Relaxed structures from a DFT study of the aqueous equilibrium [MoO2(H2PO4)(OH)(H2O)2] ⇌ [MoO2(HPO4)(OH)(H2O)2]⁻ + H⁺; ligand, in any protonation state: phosphate

They can include metastable forms and fragments. Learned potentials proposed many of the starting structures.

A dissolved species (7 H, 1 Mo, 9 O and 1 P atoms, singlet), relaxed in B3LYP-D4 in a continuum of water:
18
pbc="F F F"
Mo -1.18 -1.097 -0.507
O 0.243 -1.162 0.914
P 1.283 -0.371 1.727
O 1.898 -1.072 2.869
O 0.607 0.98 2.201
O 2.332 0.024 0.577
O -2.497 -0.992 0.561
O 0.731 -0.47 -1.626
O -1.926 -0.385 -2.108
O -0.945 1.296 0.008
O -1.096 -2.725 -0.97
H 0.001 1.338 1.502
H 3.084 0.575 0.856
H 1.484 -0.176 -1.069
H 0.609 0.202 -2.316
H -2.334 0.497 -2.068
H -1.807 1.729 0.128
H -0.485 1.809 -0.679

A dissolved species (5 H, 1 Mo, 8 O and 1 P atoms, singlet), relaxed in B3LYP-D4 in a continuum of water:
15
pbc="F F F"
Mo -0.885 0.514 -1.403
O 0.15 -0.772 -0.335
P 0.522 -1.218 1.101
O 0.56 -0.105 2.083
O 1.878 -2.025 0.999
O -0.534 -2.352 1.396
O -0.908 -0.403 -2.828
O -0.398 2.192 -2.142
O -2.493 0.554 -0.877
O -0.285 1.831 0.418
H 2.686 -1.481 0.996
H -0.496 -2.742 2.288
H -0.249 2.218 -3.103
H 0.402 2.488 0.218
H 0.049 1.301 1.188

A dissolved species (7 H, 1 Mo, 9 O and 1 P atoms, singlet), relaxed in B3LYP-D4 in a continuum of water:
18
pbc="F F F"
Mo -0.315 1.24 1.251
O 0.6 -0.56 1.112
P 1.129 -1.686 0.226
O 1.836 -2.799 0.886
O 2.031 -0.899 -0.837
O -0.178 -2.153 -0.571
O -1.059 0.963 2.75
O -1.928 -0.098 0.198
O -1.486 2.586 0.594
O 0.354 1.334 -1.009
O 1.097 2.118 1.603
H 2.526 -1.453 -1.466
H -0.125 -3.019 -1.012
H -1.58 -0.907 -0.229
H -2.442 0.368 -0.481
H -1.184 3.125 -0.158
H 1.08 0.712 -1.22
H -0.356 1.126 -1.638

A dissolved species (7 H, 1 Mo, 9 O and 1 P atoms, singlet), relaxed in B3LYP-D4 in a continuum of water:
18
pbc="F F F"
Mo -0.169 -1.021 1.024
O -0.807 -1.185 -0.758
P -1.185 -0.316 -2.052
O -1.833 0.962 -1.585
O -1.892 -1.167 -3.042
O 0.336 0.008 -2.534
O -0.847 1.129 0.813
O 1.631 -0.028 -0.076
O -1.545 -1.351 1.949
O 0.805 -2.394 1.204
O 0.851 -0.083 2.655
H 0.401 0.72 -3.193
H -0.154 1.809 0.844
H -1.294 1.23 -0.092
H 1.93 0.83 0.268
H 1.402 0.125 -1.022
H 0.545 0.786 2.975
H 1.824 -0.055 2.622

A dissolved species (5 H, 1 Mo, 8 O and 1 P atoms, singlet), relaxed in B3LYP-D4 in a continuum of water:
15
pbc="F F F"
Mo -1.137 -0.601 -1.188
O 0.159 0.01 0.245
P 1.217 1.126 0.399
O 0.718 2.098 1.547
O 1.487 1.909 -0.83
O 2.553 0.439 0.901
O -2.645 0.176 -1.18
O -1.631 -1.763 0.625
O -1.305 -2.07 -2.027
O -0.098 0.373 -2.404
H 0.483 1.678 2.394
H 2.465 -0.163 1.662
H -1.044 -1.589 1.383
H -1.692 -2.729 0.525
H 0.472 1.108 -2.052

A dissolved species (5 H, 1 Mo, 8 O and 1 P atoms, singlet), relaxed in B3LYP-D4 in a continuum of water:
15
pbc="F F F"
Mo -0.032 -0.11 1.191
O 1.099 -0.441 -0.64
P 1.718 0.98 -0.659
O 1.109 1.822 -1.864
O 3.185 1.131 -0.685
O 0.996 1.501 0.673
O -1.509 0.317 -0.533
O -1.238 0.657 2.104
O 0.97 -0.851 2.332
O -0.866 -2.029 0.796
H 0.139 1.775 -1.945
H -1.455 -0.179 -1.366
H -2.452 0.416 -0.322
H -0.295 -2.806 0.943
H -1.368 -2.182 -0.025

A dissolved species (3 H, 1 Mo, 7 O and 1 P atoms, singlet), relaxed in B3LYP-D4 in a continuum of water:
12
pbc="F F F"
Mo 0.549 -0.493 -0.823
O 1.071 1.339 -0.294
P -0.183 1.72 0.622
O 0.323 1.821 2.118
O -0.895 2.958 0.272
O -0.912 0.348 0.405
O 1.811 -1.446 -0.238
O 0.655 -0.455 -2.507
O -0.992 -1.93 -0.805
H 0.805 1.044 2.455
H -0.817 -2.778 -1.256
H -1.414 -2.129 0.052

A dissolved species (5 H, 1 Mo, 8 O and 1 P atoms, singlet), relaxed in B3LYP-D4 in a continuum of water:
15
pbc="F F F"
Mo 1.463 -0.475 0.018
O -2.452 0.067 -0.258
P -1.301 -0.804 0.364
O -0.386 -0.031 1.293
O -0.325 -1.363 -0.683
O -2.068 -2.009 1.001
O 2.237 -0.619 -1.487
O 2.324 0.946 0.921
O 2.023 -1.774 0.95
O 0.281 1.36 -1.029
H -2.145 0.9 -0.665
H -2.868 -1.807 1.521
H 2.364 1.82 0.495
H 0.618 1.595 -1.909
H 0.236 2.192 -0.531

A dissolved species (3 H, 1 Mo, 7 O and 1 P atoms, singlet), relaxed in B3LYP-D4 in a continuum of water:
12
pbc="F F F"
Mo -0.559 -0.538 1.666
O -0.79 -0.094 -0.178
P -0.073 0.219 -1.537
O 0.905 1.387 -1.127
O -1.019 0.504 -2.629
O 0.919 -0.983 -1.821
O 0.884 -1.391 1.864
O -0.586 0.974 2.752
O -1.833 -1.545 2.144
H 1.382 1.808 -1.864
H 0.519 -1.75 -2.269
H 0.251 1.41 3

A dissolved species with 12 outer waters (31 H, 1 Mo, 21 O and 1 P atoms, singlet), relaxed in B3LYP-D4 in a continuum of water:
54
pbc="F F F"
Mo 0.051 1.348 2.351
O 1.026 -0.377 1.93
P 1.576 -1.282 0.82
O 2.14 -2.568 1.322
O 2.594 -0.384 0.026
O 0.385 -1.532 -0.207
O -0.772 0.779 3.728
O -1.444 0.109 1.036
O -1.094 2.775 1.897
O 0.876 1.838 0.229
O 1.423 2.149 2.97
H 3.017 -0.853 -0.809
H 0.099 -2.508 -0.373
H -0.981 -0.453 0.38
H -2.162 0.592 0.546
H -0.904 3.462 1.184
H 1.555 1.216 -0.103
H 0.181 1.941 -0.488
O -3.816 2.886 1.981
H -4.073 3.819 1.923
H -2.834 2.896 2.084
O -0.969 2.135 -1.663
H -0.75 1.312 -2.16
H -1.84 1.952 -1.247
O -1.994 -2.185 2.651
H -1.877 -1.368 2.122
H -2.877 -2.508 2.416
O -0.168 -0.31 -2.685
H 0.046 -0.725 -1.82
H -0.902 -0.836 -3.04
O -0.726 4.595 0.016
H 0.251 4.72 0.068
H -0.848 4.043 -0.776
O -3.32 1.507 -0.291
H -3.672 2.063 0.451
H -4.077 1.034 -0.668
O -0.094 -4.159 2.098
H 0.752 -3.673 1.998
H -0.751 -3.46 2.327
O -0.287 -3.968 -0.582
H -1.185 -4.079 -0.929
H -0.326 -4.224 0.38
O 2.677 -4.079 -0.982
H 1.748 -4.244 -1.22
H 2.597 -3.664 -0.094
O 2.008 4.396 0.351
H 2.556 4.547 -0.434
H 1.768 3.444 0.316
O 3.576 -1.619 -1.953
H 3.276 -2.54 -1.757
H 3.088 -1.339 -2.77
O 2.169 -0.698 -4.094
H 2.019 -1.357 -4.788
H 1.288 -0.565 -3.667

A dissolved species with 12 outer waters (31 H, 1 Mo, 21 O and 1 P atoms, singlet), relaxed in B3LYP-D4 in a continuum of water:
54
pbc="F F F"
Mo 0.55 1.71 0.866
O 1.233 -0.201 0.823
P 1.363 -1.5 0.017
O 1.983 -2.624 0.781
O 2.19 -1.076 -1.26
O -0.084 -1.856 -0.497
O -0.165 1.565 2.426
O -1.274 0.554 0.061
O -0.396 3.155 0.187
O 1.142 1.516 -1.337
O 2.086 2.403 1.154
H 2.372 -1.821 -1.94
H -0.423 -2.831 -0.395
H -1.09 -0.352 -0.262
H -1.877 1 -0.589
H 0.014 3.804 -0.478
H 1.568 0.672 -1.587
H 0.442 1.713 -2.024
O 0.727 4.867 -1.421
H 1.686 4.686 -1.24
H 0.591 4.612 -2.347
O -0.72 2.072 -3.149
H -1.562 2.122 -2.637
H -0.603 2.949 -3.543
O 2.572 -4.806 -0.796
H 3.436 -5.17 -0.549
H 2.396 -4.089 -0.141
O 0.658 -2.993 3.21
H 0.011 -2.249 3.198
H 1.204 -2.854 2.404
O -2.934 1.915 -1.564
H -3.278 2.578 -0.903
H -3.711 1.456 -1.917
O -0.941 -4.232 -0.314
H -1.878 -4.266 -0.562
H -0.897 -4.58 0.621
O -0.692 -5.119 2.21
H -1.535 -5.218 2.678
H -0.232 -4.356 2.655
O 3.262 4.239 -0.629
H 3.782 3.768 -1.298
H 2.977 3.545 0.002
O -2.876 2.411 2.672
H -3.391 1.611 2.861
H -1.952 2.096 2.595
O -1.255 -0.972 3.14
H -0.874 -0.096 2.926
H -1.822 -1.174 2.38
O 2.621 -3.041 -2.867
H 2.675 -3.777 -2.201
H 3.496 -3.003 -3.285
O -3.783 3.592 0.359
H -3.357 4.461 0.308
H -3.437 3.186 1.194

A dissolved species (6 H, 1 Mo, 9 O and 1 P atoms, charge -1, singlet), relaxed in B3LYP-D4 in a continuum of water:
17
pbc="F F F"
Mo -0.357 1.153 1.022
O 1.002 -0.237 0.736
P 1.333 -1.419 -0.27
O 2.693 -2.049 0.309
O 1.566 -0.824 -1.636
O 0.281 -2.484 -0.136
O 0.687 2.501 1.009
O -1.679 -0.761 0.529
O -2.029 1.968 0.548
O -0.693 0.873 2.669
O -0.224 1.123 -1.332
H -2.3 -0.624 -0.203
H 3.474 -1.483 0.181
H 0.463 0.46 -1.634
H -1.047 0.867 -1.777
H -2.058 2.471 -0.283
H -1.11 -1.536 0.267

A dissolved species (2 H, 1 Mo, 7 O and 1 P atoms, charge -1, singlet), relaxed in B3LYP-D4 in a continuum of water:
11
pbc="F F F"
Mo 0.435 0.157 -1.342
O 1.149 0.661 0.505
P -0.123 0.337 1.381
O -1.033 -0.084 0.19
O 0.176 -1.016 2.178
O -0.575 1.414 2.289
O 1.053 1.523 -2.148
O 1.446 -1.174 -1.666
O -1.104 -0.151 -2.42
H 0.348 -0.888 3.127
H -1.773 -0.779 -2.095

A dissolved species (4 H, 1 Mo, 8 O and 1 P atoms, charge -1, singlet), relaxed in B3LYP-D4 in a continuum of water:
14
pbc="F F F"
Mo 0.48 -1.314 0.544
O -1.195 -0.951 -0.564
P -0.669 0.176 -1.535
O -0.89 -0.025 -2.986
O -1.47 1.468 -0.999
O 0.785 0.248 -1.018
O -0.477 0.784 1.604
O -0.273 -2.002 1.912
O 1.098 -2.633 -0.336
O 2.043 -0.551 1.319
H -1.459 2.23 -1.603
H 0.246 1.303 1.991
H 2.671 -0.112 0.72
H -0.893 1.38 0.954

A dissolved species (6 H, 1 Mo, 9 O and 1 P atoms, charge -1, singlet), relaxed in B3LYP-D4 in a continuum of water:
17
pbc="F F F"
Mo -0.29 1.192 1.005
O 1.037 -0.225 0.698
P 1.278 -1.465 -0.263
O 2.628 -2.132 0.299
O 1.488 -0.942 -1.661
O 0.183 -2.473 -0.045
O 0.76 2.527 1.136
O -1.692 -0.589 0.316
O -1.865 2.143 0.457
O -0.691 0.786 2.612
O 0.007 1.263 -1.343
H -2.129 -0.435 -0.536
H 3.431 -1.625 0.093
H -0.825 1.232 -1.839
H 0.553 0.49 -1.661
H -2.714 1.678 0.538
H -1.16 -1.425 0.195

A dissolved species (4 H, 1 Mo, 8 O and 1 P atoms, charge -1, singlet), relaxed in B3LYP-D4 in a continuum of water:
14
pbc="F F F"
Mo 0.38 0.558 -1.336
O -1.074 -0.188 -0.329
P -1.384 -1.158 0.913
O -0.423 -0.801 2.02
O -2.848 -1.151 1.179
O -1.025 -2.624 0.34
O 1.63 -0.585 -1.422
O 1.058 2.335 -1.461
O -0.365 0.552 -2.867
O 1.055 1.002 0.873
H -0.071 -2.775 0.228
H 1.706 2.628 -0.798
H 0.578 0.334 1.459
H 0.781 1.873 1.203

A dissolved species (4 H, 1 Mo, 8 O and 1 P atoms, charge -1, singlet), relaxed in B3LYP-D4 in a continuum of water:
14
pbc="F F F"
Mo 0.669 0.545 -1.235
O -0.135 -1.04 -0.412
P -0.953 -1.57 0.841
O -0.969 -3.061 0.832
O -0.431 -0.846 2.063
O -2.445 -0.986 0.622
O 1.919 -0.234 -2.085
O 1.303 2.362 -1.191
O -0.595 0.875 -2.326
O 1.026 0.855 0.894
H -2.953 -1.459 -0.059
H 2.112 2.554 -0.687
H 0.475 0.239 1.51
H 0.976 1.763 1.233

A dissolved species (4 H, 1 Mo, 8 O and 1 P atoms, charge -1, singlet), relaxed in B3LYP-D4 in a continuum of water:
14
pbc="F F F"
Mo 0.288 1.056 -1.188
O -0.482 -0.601 -0.612
P -0.244 -1.901 0.3
O 0.151 -3.044 -0.573
O 0.639 -1.511 1.455
O -1.706 -2.147 0.936
O 1.937 0.824 -1.512
O -0.065 2.857 -0.673
O -0.474 1.156 -2.708
O 0.847 1.058 1.1
H -2.341 -2.54 0.314
H 0.408 3.207 0.102
H 0.853 0.094 1.392
H 0.189 1.492 1.666

A dissolved species (4 H, 1 Mo, 8 O and 1 P atoms, charge -1, singlet), relaxed in B3LYP-D4 in a continuum of water:
14
pbc="F F F"
Mo -0.803 -0.757 0.879
O -1.144 0.367 -0.957
P -0.188 -0.484 -1.838
O 0.203 -1.54 -0.73
O 1.127 0.375 -2.134
O -0.694 -1.024 -3.12
O -2.174 -1.756 0.929
O 0.305 -1.437 1.992
O -1.497 0.777 1.771
O 1.231 0.86 0.58
H 1.478 0.729 -1.284
H -0.905 1.522 1.968
H 1.97 0.572 1.139
H 1.09 1.794 0.804

A dissolved species (6 H, 1 Mo, 9 O and 1 P atoms, charge -1, singlet), relaxed in B3LYP-D4 in a continuum of water:
17
pbc="F F F"
Mo 1.262 -0.576 -0.922
O -0.837 -0.122 -0.681
P -1.577 1.188 -0.406
O -1.363 1.519 1.166
O -0.748 2.357 -1.083
O -3.012 1.234 -0.771
O 1.034 -1.273 -2.485
O 2.754 -1.251 -0.351
O 1.583 1.125 -1.214
O 0.268 -2.415 0.056
O 1.076 0.076 1.399
H -2.047 1.136 1.742
H 0.208 2.081 -1.215
H -0.639 -2.214 0.344
H 0.727 -2.769 0.835
H 1.053 -0.68 2.007
H 0.258 0.584 1.579

A dissolved species (4 H, 1 Mo, 8 O and 1 P atoms, charge -1, singlet), relaxed in B3LYP-D4 in a continuum of water:
14
pbc="F F F"
Mo -0.656 -0.872 -1.08
O -0.169 0.245 0.53
P 0.921 0.168 1.632
O 2.235 0.854 1.032
O 1.372 -1.34 1.747
O 0.518 0.747 2.931
O 0.38 -2.179 -0.544
O -0.055 -0.425 -2.637
O -2.229 -1.57 -1.237
O -1.907 1.167 -1.175
H 2.189 1.824 0.976
H 1.13 -1.86 0.925
H -2.375 1.279 -2.019
H -1.354 1.961 -1.082

A dissolved species (4 H, 1 Mo, 8 O and 1 P atoms, charge -1, singlet), relaxed in B3LYP-D4 in a continuum of water:
14
pbc="F F F"
Mo -0.864 -0.573 1.059
O -1.131 0.384 -0.935
P -0.132 -0.544 -1.651
O 0.237 -1.462 -0.416
O 1.146 0.403 -1.911
O -0.522 -1.269 -2.882
O -2.264 -1.535 1.07
O 0.115 -1.186 2.321
O -1.604 1.045 1.748
O 1.025 1.053 0.879
H 1.819 0.028 -2.504
H -0.983 1.792 1.792
H 1.404 1.095 -0.019
H 1.755 0.769 1.451

A dissolved species (2 H, 1 Mo, 7 O and 1 P atoms, charge -1, singlet), relaxed in B3LYP-D4 in a continuum of water:
11
pbc="F F F"
Mo 0.045 1.309 -0.554
O 0.625 -0.742 -0.409
P 0.079 -0.983 1.029
O -0.416 0.498 1.262
O -1.221 -1.893 0.838
O 0.983 -1.534 2.061
O -1.53 1.65 -1.102
O 0.733 2.743 0.056
O 1.067 1.142 -2.153
H -1.413 -2.479 1.59
H 1.048 0.288 -2.617

A dissolved species (4 H, 1 Mo, 8 O and 1 P atoms, charge -1, singlet), relaxed in B3LYP-D4 in a continuum of water:
14
pbc="F F F"
Mo -1.094 -0.956 0.267
O 1.523 1.654 0.256
P 0.386 1.867 -0.82
O -0.795 0.98 -0.373
O 0.074 3.294 -1.049
O 0.941 1.267 -2.199
O 0.476 -0.366 1.376
O -2.748 -0.64 0.555
O -1.009 -2.55 1.332
O -0.85 -1.612 -1.292
H 1.292 0.839 0.826
H 1.12 0.31 -2.18
H 0.868 -1.024 1.97
H -0.183 -3.063 1.33

A dissolved species (2 H, 1 Mo, 7 O and 1 P atoms, charge -1, singlet), relaxed in B3LYP-D4 in a continuum of water:
11
pbc="F F F"
Mo -1.505 0.428 1.256
O -0.172 0.879 -0.109
P 0.93 0.261 -1.004
O 1.501 1.169 -2.014
O 0.315 -1.01 -1.732
O 1.967 -0.281 0.074
O -0.95 0.917 2.819
O -2.988 1.241 0.896
O -1.775 -1.279 1.258
H -0.104 -1.667 -1.146
H 2.783 -0.659 -0.298

A dissolved species (2 H, 1 Mo, 7 O and 1 P atoms, charge -1, singlet), relaxed in B3LYP-D4 in a continuum of water:
11
pbc="F F F"
Mo 1.648 -1.13 -0.12
O 0.446 0.133 0.777
P -0.884 0.904 0.591
O -1.271 1.774 1.715
O -0.755 1.782 -0.728
O -1.907 -0.27 0.267
O 1.059 -2.746 0.051
O 3.22 -1.015 0.593
O 1.747 -0.741 -1.8
H -0.469 1.3 -1.524
H -2.835 0.009 0.177

A dissolved species (2 H, 1 Mo, 7 O and 1 P atoms, charge -1, singlet), relaxed in B3LYP-D4 in a continuum of water:
11
pbc="F F F"
Mo -0.574 -0.533 0.322
O 1.26 -0.242 -0.489
P 1.476 1.301 -0.07
O 0.006 1.292 0.659
O 1.469 2.207 -1.257
O 2.559 1.459 0.945
O -2.288 -0.008 -0.181
O -0.575 -1.169 1.869
O -0.416 -2.085 -0.711
H -3.038 -0.113 0.436
H 0.122 -2.11 -1.522

A dissolved species (4 H, 1 Mo, 8 O and 1 P atoms, charge -1, singlet), relaxed in B3LYP-D4 in a continuum of water:
14
pbc="F F F"
Mo 0.358 0.955 0.601
O -1.327 -1.216 -1.554
P -1.52 -1.638 -0.037
O -1.044 -0.448 0.829
O -2.898 -2.11 0.204
O -0.412 -2.745 0.278
O 1.576 0.331 1.67
O -0.556 2.327 1.145
O 0.533 0.673 -1.128
O 1.971 2.582 0.254
H -0.593 -0.55 -1.661
H -0.59 -3.619 -0.112
H 1.702 3.248 -0.402
H 2.802 2.211 -0.087

A dissolved species with 12 outer waters (28 H, 1 Mo, 20 O and 1 P atoms, charge -1, singlet), relaxed in B3LYP-D4 in a continuum of water:
50
pbc="F F F"
Mo 0.006 -1.524 1.841
O -1.911 -1.584 1.057
P -1.765 -0.667 -0.202
O -2.201 -1.248 -1.506
O -2.596 0.633 0.172
O -0.248 -0.345 -0.086
O -0.957 0.633 2.568
O -0.416 -1.994 3.426
O 0.605 -2.929 1.099
O 1.591 -0.523 2.052
H -2.446 1.42 -0.442
H -0.278 1.343 2.445
H 2.292 -0.612 1.326
H -1.713 0.906 2.014
O 1.244 2.232 2.191
H 1.098 2.407 1.233
H 1.609 1.32 2.208
O 1.066 0.597 -3.936
H 1.421 1.487 -3.788
H 0.087 0.684 -3.793
O -1.223 1 5.313
H -2.128 1.266 5.535
H -1.249 0.786 4.353
O -1.635 0.706 -3.5
H -1.804 1.473 -2.913
H -1.824 -0.062 -2.919
O 1.373 -3.797 -2.193
H 1.597 -4.037 -3.104
H 1.454 -2.809 -2.157
O 1.626 -1.113 -1.871
H 0.886 -0.88 -1.261
H 1.512 -0.501 -2.64
O -4.76 -0.747 -2.46
H -3.861 -0.929 -2.103
H -4.624 -0.016 -3.081
O 0.545 3.165 4.791
H 0.8 2.922 3.878
H -0.085 2.459 5.053
O -1.934 2.61 -1.432
H -2.32 3.494 -1.334
H -0.989 2.673 -1.14
O 0.589 2.207 -0.513
H 0.355 1.253 -0.394
H 1.298 2.218 -1.174
O 3.192 -4.717 -0.323
H 2.569 -4.404 -1.022
H 4.012 -4.917 -0.798
O 3.395 -0.762 0.153
H 3.892 0.065 0.056
H 2.853 -0.841 -0.675

A dissolved species with 12 outer waters (28 H, 1 Mo, 20 O and 1 P atoms, charge -1, singlet), relaxed in B3LYP-D4 in a continuum of water:
50
pbc="F F F"
Mo 0.503 -2.017 0.234
O -1.175 -1.018 -0.321
P -0.628 -0.11 -1.493
O -1.328 -0.304 -2.803
O -0.733 1.368 -0.984
O 0.847 -0.587 -1.442
O 0.989 0.041 1.277
O -0.107 -2.435 1.787
O 0.316 -3.427 -0.691
O 2.427 -2.12 0.343
H -1.183 2.098 -1.59
H 1.233 0.012 2.235
H 2.877 -1.307 0.628
H 1.655 0.597 0.814
O -1.355 -0.362 3.397
H -0.492 -0.092 3.769
H -1.109 -1.125 2.838
O -2.16 4.232 1.85
H -1.246 4.541 1.94
H -2.096 3.24 1.815
O 1.565 -2.849 4.055
H 0.839 -2.842 3.401
H 2.323 -3.209 3.536
O 2.145 -2.892 -3.631
H 1.211 -2.722 -3.899
H 2.549 -3.312 -4.404
O -1.821 3.151 -2.38
H -2.464 2.643 -2.933
H -2.354 3.729 -1.774
O -3.202 4.719 -0.637
H -3.126 5.665 -0.832
H -2.807 4.607 0.266
O -2.143 1.557 1.534
H -1.826 0.892 2.189
H -1.616 1.408 0.725
O 1.431 -0.136 3.949
H 2.117 0.359 4.419
H 1.621 -1.099 4.097
O -3.301 1.306 -3.76
H -3.225 1.336 -4.726
H -2.611 0.661 -3.465
O 2.672 1.244 -0.556
H 3.567 0.873 -0.554
H 2.13 0.601 -1.069
O -0.504 -2.415 -4.327
H -0.575 -2.127 -5.249
H -0.817 -1.642 -3.795
O 3.46 -3.847 2.281
H 3.139 -3.291 1.535
H 4.387 -3.589 2.401

A dissolved species with 12 outer waters (30 H, 1 Mo, 21 O and 1 P atoms, charge -1, singlet), relaxed in B3LYP-D4 in a continuum of water:
53
pbc="F F F"
Mo -0.531 0.498 1.439
O 0.917 -0.435 0.52
P 1.247 -1.211 -0.819
O 2.795 -1.525 -0.698
O 0.984 -0.26 -1.976
O 0.482 -2.507 -0.844
O 0.397 1.829 1.973
O -1.745 -1.17 0.247
O -2.306 1.254 1.465
O -0.704 -0.499 2.805
O -0.647 1.438 -0.71
H -2.24 -0.766 -0.512
H 3.376 -0.675 -0.607
H -0.022 0.92 -1.29
H -1.529 1.269 -1.12
H -2.477 2.053 0.941
H -1.139 -1.839 -0.147
O -1.013 -3.499 -2.874
H -0.458 -3.18 -2.117
H -1.825 -3.834 -2.466
O 2.929 4.459 0.61
H 2.188 4.236 -0.001
H 3.662 4.716 0.031
O 2.638 1.89 -2.416
H 2.042 1.107 -2.343
H 2.111 2.616 -2.021
O 4.149 0.641 -0.483
H 3.715 1.184 -1.188
H 3.856 1.073 0.362
O -1.127 -0.831 -3.664
H -1.199 -1.803 -3.516
H -0.332 -0.591 -3.13
O -2.787 0.203 -1.833
H -2.293 -0.177 -2.613
H -3.706 0.334 -2.108
O -3.584 -2.248 2.082
H -3.884 -1.416 2.516
H -2.947 -1.934 1.404
O -4.188 0.246 3.181
H -3.56 0.696 2.568
H -5.062 0.585 2.938
O 0.897 3.724 -1.106
H 0.427 4.401 -1.617
H 0.231 3.028 -0.907
O 3.275 1.968 1.748
H 3.233 2.882 1.375
H 2.336 1.753 1.906
O -2.052 -3.598 3.927
H -2.547 -4.398 4.155
H -2.621 -3.129 3.267
O 3.475 -3.055 1.6
H 3.255 -2.56 0.784
H 3.906 -3.862 1.284

A dissolved species with 12 outer waters (30 H, 1 Mo, 21 O and 1 P atoms, charge -1, singlet), relaxed in B3LYP-D4 in a continuum of water:
53
pbc="F F F"
Mo -0.464 0.984 1.039
O 0.968 -0.357 1.03
P 1.332 -1.787 0.475
O 2.785 -2.059 1.051
O 1.344 -1.724 -1.038
O 0.382 -2.796 1.085
O 0.567 2.343 0.832
O -1.745 -0.951 0.825
O -2.066 1.712 0.347
O -0.815 0.923 2.71
O -0.257 0.432 -1.272
H -2.104 -1.022 -0.096
H 3.465 -1.345 0.766
H 0.373 -0.332 -1.357
H -1.12 0.066 -1.589
H -1.974 2.456 -0.339
H -1.211 -1.763 0.968
O -0.25 5.029 0.594
H 0.178 4.164 0.763
H 0.458 5.593 0.247
O 4.393 -0.185 0.288
H 4.039 0.63 0.72
H 4.111 -0.106 -0.655
O -2.606 -0.829 -1.75
H -2.765 -1.775 -2.001
H -3.462 -0.414 -1.504
O -1.786 3.712 -1.318
H -1.305 4.32 -0.71
H -1.09 3.404 -1.946
O 2.633 -1.685 3.954
H 2.82 -1.826 3.007
H 1.651 -1.708 3.987
O 3.329 2.054 1.499
H 3.77 2.878 1.244
H 2.39 2.187 1.255
O -2.756 -3.478 -2.296
H -3.617 -3.884 -2.115
H -2.141 -3.866 -1.621
O -0.183 -1.857 3.703
H -0.466 -0.95 3.488
H -0.041 -2.273 2.823
O -0.983 -4.529 -0.497
H -1.394 -5.157 0.115
H -0.482 -3.897 0.08
O -4.512 0.673 -0.438
H -3.691 1.08 -0.075
H -4.979 1.4 -0.876
O 0.295 2.643 -2.793
H 0.138 2.434 -3.726
H 0.169 1.79 -2.314
O 3.275 -0.213 -2.242
H 2.849 0.629 -2.465
H 2.549 -0.769 -1.86
